Relaxed crystal structures

CrMoCl6 (P-62m), relaxed in r2SCAN+U:
{"group": "P-62m", "cell": {"a": 6.375, "c": 12.166}, "sites": [["Mo", "2e", 0, 0, 0.1281], ["Cr", "2e", 0, 0, 0.3785], ["Cl", "3f", 0.3022, 0, 0], ["Cl", "3g", 0.2873, 0, 0.5], ["Cl", "6i", 0.706, 0, 0.2602]]}

Cs2CrVCl6 (C2/m), relaxed in r2SCAN+U:
{"group": "C2/m", "cell": {"a": 12.83, "b": 7.206, "c": 6.139, "beta": 91.61}, "sites": [["Cs", "4i", 0.3271, 0, 0.247], ["Cr", "2a", 0, 0, 0], ["V", "2c", 0, 0, 0.5], ["Cl", "4i", 0.1654, 0, 0.7246], ["Cl", "8j", 0.0718, 0.2342, 0.2433]]}

Cs2CrTiCl6 (C2), relaxed in r2SCAN+U:
{"group": "C2", "cell": {"a": 7.382, "b": 12.624, "c": 12.409, "beta": 90.62}, "sites": [["Cs", "2a", 0, 0.336, 0], ["Cs", "4c", -0.014, 0.6606, 0.2484], ["Cs", "2b", 0, 0.3267, 0.5], ["Cr", "4c", -0.0157, 0.0021, 0.1259], ["Ti", "4c", -0.0144, -0.0088, 0.3748], ["Cl", "2a", 0, 0.8543, 0], ["Cl", "4c", 0.2433, 0.0842, 0.9849], ["Cl", "4c", -0.0142, 0.1515, 0.2483], ["Cl", "4c", 0.7361, 0.9099, 0.261], ["Cl", "4c", 0.2133, 0.9186, 0.2382], ["Cl", "2b", 0, 0.831, 0.5], ["Cl", "4c", 0.2371, 0.0719, 0.4912]]}

Cs2CrTiCl6 (P2/c), relaxed in r2SCAN+U:
{"group": "P2/c", "cell": {"a": 7.342, "b": 12.657, "c": 6.227, "beta": 90.79}, "sites": [["Cs", "2e", 0, 0.3321, 0.25], ["Cs", "2f", 0.5, 0.8373, 0.25], ["Cr", "2a", 0, 0, 0], ["Ti", "2b", 0.5, 0.5, 0], ["Cl", "2e", 0, 0.8503, 0.25], ["Cl", "4g", 0.239, 0.081, 0.208], ["Cl", "2f", 0.5, 0.3395, 0.25], ["Cl", "4g", 0.7403, 0.5797, 0.2538]]}

Cs2CrMoCl6 (P-1), relaxed in r2SCAN+U:
{"group": "P-1", "cell": {"a": 7.251, "b": 7.268, "c": 6.57, "alpha": 93.57, "beta": 87.15, "gamma": 118.47}, "sites": [["Cs", "2i", 0.6647, 0.3442, 0.2452], ["Cr", "1a", 0, 0, 0], ["Mo", "1b", 0, 0, 0.5], ["Cl", "2i", 0.1617, 0.8622, 0.22], ["Cl", "2i", 0.1626, 0.3316, 0.1858], ["Cl", "2i", 0.6698, 0.8491, 0.3006]]}

CsCrVCl6 (P3m1), relaxed in r2SCAN+U:
{"group": "P3m1", "cell": {"a": 7.274, "c": 6.017}, "sites": [["Cs", "1b", "1/3", "2/3", 0.755], ["Cr", "1a", 0, 0, 0.0092], ["V", "1a", 0, 0, 0.5056], ["Cl", "3d", 0.151, 0.849, 0.243], ["Cl", "3d", 0.8501, 0.1499, 0.7717]]}

CsCrWCl6 (C2), relaxed in r2SCAN+U:
{"group": "C2", "cell": {"a": 7.472, "b": 12.52, "c": 12.485, "beta": 88.98}, "sites": [["Cs", "4c", 0.9698, 0.663, 0.2207], ["Cr", "4c", 0.9771, 0.0076, 0.1215], ["W", "4c", 0.9769, 0.9977, 0.3781], ["Cl", "2a", 0, 0.859, 0], ["Cl", "4c", 0.2373, 0.0889, 0.9878], ["Cl", "4c", 0.966, 0.1512, 0.2549], ["Cl", "4c", 0.7348, 0.9179, 0.2789], ["Cl", "4c", 0.1882, 0.9237, 0.2435], ["Cl", "2b", 0, 0.8411, 0.5], ["Cl", "4c", 0.2262, 0.0777, 0.4838]]}

Cs2CrTiCl6 (C2/m), relaxed in r2SCAN+U:
{"group": "C2/m", "cell": {"a": 12.924, "b": 7.214, "c": 6.184, "beta": 91.51}, "sites": [["Cs", "4i", 0.3273, 0, 0.2462], ["Cr", "2a", 0, 0, 0], ["Ti", "2c", 0, 0, 0.5], ["Cl", "4i", 0.1669, 0, 0.7305], ["Cl", "8j", 0.0725, 0.2368, 0.2375]]}

Cs2CrTiCl6 (P21/c), relaxed in r2SCAN+U:
{"group": "P2_1/c", "cell": {"a": 6.214, "b": 7.374, "c": 12.628, "beta": 89.75}, "sites": [["Cs", "4e", 0.2426, 0, 0.336], ["Cr", "2a", 0, 0, 0], ["Ti", "2b", 0.5, 0, 0], ["Cl", "4e", 0.2823, 0.2521, 0.084], ["Cl", "4e", 0.2304, 0.7733, 0.0796], ["Cl", "4e", 0.2323, -0.0001, 0.846]]}

Cs2CrTiCl6 (C2/m), relaxed in r2SCAN:
{"group": "C2/m", "cell": {"a": 12.848, "b": 7.25, "c": 6.1, "beta": 91.55}, "sites": [["Cs", "4i", 0.3279, 0, 0.2444], ["Cr", "2a", 0, 0, 0], ["Ti", "2c", 0, 0, 0.5], ["Cl", "4i", 0.1671, 0, 0.7229], ["Cl", "8j", 0.0735, 0.2342, 0.2373]]}
